Relaxed structures from a DFT study of Si on C's site next to interstitial H in SiC (P63mc); 4H polytype, on the C site with 4 Si at 1.89 Å

They can include metastable forms, forms that only their symmetry keeps from distorting, and reference structures, such as a clean host or a free molecule. Many lattices were held, and may come from another functional. Learned potentials proposed many of the starting structures, and made any amorphous part.

A supercell with the defect (79 C, 1 H and 81 Si atoms, charge -1), relaxed in r2SCAN:
161
Lattice="-6.1558 10.6622 0 7.6948 -2.6655 -10.0772 -12.3116 -5.3311 0" pbc="T T T"
Si -6.153 -5.335 -10.069
Si -0.004 -5.33 -10.066
Si -4.618 -2.667 -10.075
Si -1.538 -2.669 -10.075
Si -3.073 -0.001 -10.075
Si 3.084 0.003 -10.074
Si -4.619 2.667 -10.071
C -6.141 -5.341 -8.185
C -3.082 -5.275 -8.227
C -7.661 -2.721 -8.187
C -4.615 -2.66 -8.187
C -1.535 -2.662 -8.189
C 1.537 -2.66 -8.192
C 4.602 -2.668 -8.19
C -6.077 -0.002 -8.186
C -3.049 -0.001 -8.189
C -0.001 -0.021 -8.193
C 3.083 0.001 -8.188
Si -9.233 0.102 -8.169
C 1.505 2.606 -8.191
C -10.861 2.699 -8.233
C -7.606 2.711 -8.226
C -4.605 2.666 -8.184
C -1.544 2.659 -8.189
C -6.166 5.347 -8.183
C -3.11 5.331 -8.192
C -0.083 5.322 -8.194
Si -6.139 -3.592 -7.56
Si 0 -3.553 -7.564
Si -3.078 -3.545 -7.573
Si -4.575 -0.888 -7.559
Si -1.529 -0.897 -7.562
Si 1.545 -0.889 -7.565
Si 4.629 -0.888 -7.564
Si -0.017 1.742 -7.564
Si -6.146 1.779 -7.557
Si -3.077 1.774 -7.559
Si 3.08 1.778 -7.555
Si -4.642 4.447 -7.562
Si -1.588 4.441 -7.564
Si -3.087 7.109 -7.566
Si -0.012 7.105 -7.565
Si -4.577 -6.228 -7.544
Si -7.511 -0.991 -7.482
Si 1.353 4.338 -7.485
Si -7.733 4.451 -7.545
Si -9.234 2.168 -7.431
H -9.239 3.633 -6.897
C -7.698 -6.22 -5.666
C -6.155 -3.558 -5.659
C -3.083 -3.552 -5.674
C -9.235 -3.545 -5.66
C -4.607 -0.889 -5.661
C -1.538 -0.891 -5.668
C 1.539 -0.884 -5.672
C -12.31 1.769 -5.665
C -6.157 1.774 -5.655
C -3.08 1.775 -5.664
C -0.008 1.771 -5.67
C -4.62 4.442 -5.665
C -1.55 4.44 -5.669
C -6.154 7.115 -5.669
C -3.08 7.108 -5.672
C -10.814 -0.915 -5.605
C -7.656 -0.911 -5.602
C -9.235 1.798 -5.567
C -10.797 4.458 -5.635
C -7.677 4.463 -5.64
Si -1.546 -2.671 -5.055
Si -0.001 0 -5.051
Si 3.079 0.007 -5.051
Si -3.08 5.33 -5.051
Si -4.616 8 -5.053
Si -1.533 7.992 -5.054
Si -6.165 -5.328 -5.027
Si -7.685 -2.676 -5.016
Si -4.616 -2.667 -5.041
Si -9.234 -0.005 -5.048
Si -6.138 0.002 -5.016
Si -3.074 -0.002 -5.04
Si -10.78 2.675 -5.006
Si -7.688 2.679 -5.008
Si -4.619 2.665 -5.041
Si -1.543 2.665 -5.045
Si 1.528 2.651 -5.017
Si -9.237 5.335 -5.035
Si -6.151 5.339 -5.039
Si -0.018 5.33 -5.02
C -9.232 -5.321 -3.169
C -4.621 -2.667 -3.151
C -3.078 -0.001 -3.153
C -0.002 0.007 -3.172
C -13.841 2.661 -3.17
C -1.539 2.666 -3.159
C -6.157 5.329 -3.157
C -3.07 5.327 -3.168
C -7.708 7.99 -3.174
C -4.616 7.997 -3.166
C -10.775 -2.675 -3.136
C -7.695 -2.672 -3.137
C -12.32 0.003 -3.137
C -9.235 -0.007 -3.147
C -6.147 0.004 -3.134
C -10.781 2.668 -3.123
C -7.684 2.669 -3.125
C -4.613 2.667 -3.15
C -12.318 5.332 -3.139
C -9.236 5.332 -3.144
Si -15.366 3.565 -2.565
Si -4.613 6.199 -2.555
Si -6.179 8.893 -2.567
Si -10.773 -4.45 -2.516
Si -7.694 -4.441 -2.511
Si -12.315 -1.778 -2.517
Si -9.232 -1.78 -2.514
Si -6.156 -1.777 -2.513
Si -3.082 -1.779 -2.524
Si -13.854 0.892 -2.519
Si -10.772 0.886 -2.513
Si -7.695 0.886 -2.515
Si -4.612 0.892 -2.512
Si -1.54 0.891 -2.527
Si -12.314 3.556 -2.509
Si -9.232 3.554 -2.512
Si -6.149 3.556 -2.511
Si -3.074 3.554 -2.521
Si -10.776 6.219 -2.515
Si -7.694 6.219 -2.525
C -15.349 3.572 -0.698
C -4.614 6.183 -0.683
C -6.196 8.899 -0.703
C -10.773 -4.447 -0.625
C -12.317 -1.775 -0.631
C -9.23 -1.777 -0.628
C -6.158 -1.775 -0.623
C -13.851 0.891 -0.624
C -10.771 0.886 -0.619
C -7.695 0.886 -0.623
C -4.615 0.892 -0.621
C -1.546 0.893 -0.641
C -12.308 3.555 -0.617
C -9.23 3.554 -0.621
C -6.152 3.552 -0.62
C -3.073 3.554 -0.627
C -13.844 6.225 -0.628
C -10.773 6.219 -0.622
C -7.695 6.218 -0.628
C -9.241 8.884 -0.629
Si -4.616 8.002 -0.241
Si -10.775 -2.657 -0.008
Si -15.386 -0.001 -0.001
Si -6.155 0.001 0
Si -3.077 0.001 -0.001
Si -0.013 -0.003 -0.013
Si -13.847 2.666 0.001
Si -7.692 2.661 -0.001
Si -15.379 5.331 -0.007
Si -9.234 5.33 0.001
Si -6.156 5.33 -0.004
Si -10.781 7.997 0
Si -7.701 7.995 -0.008
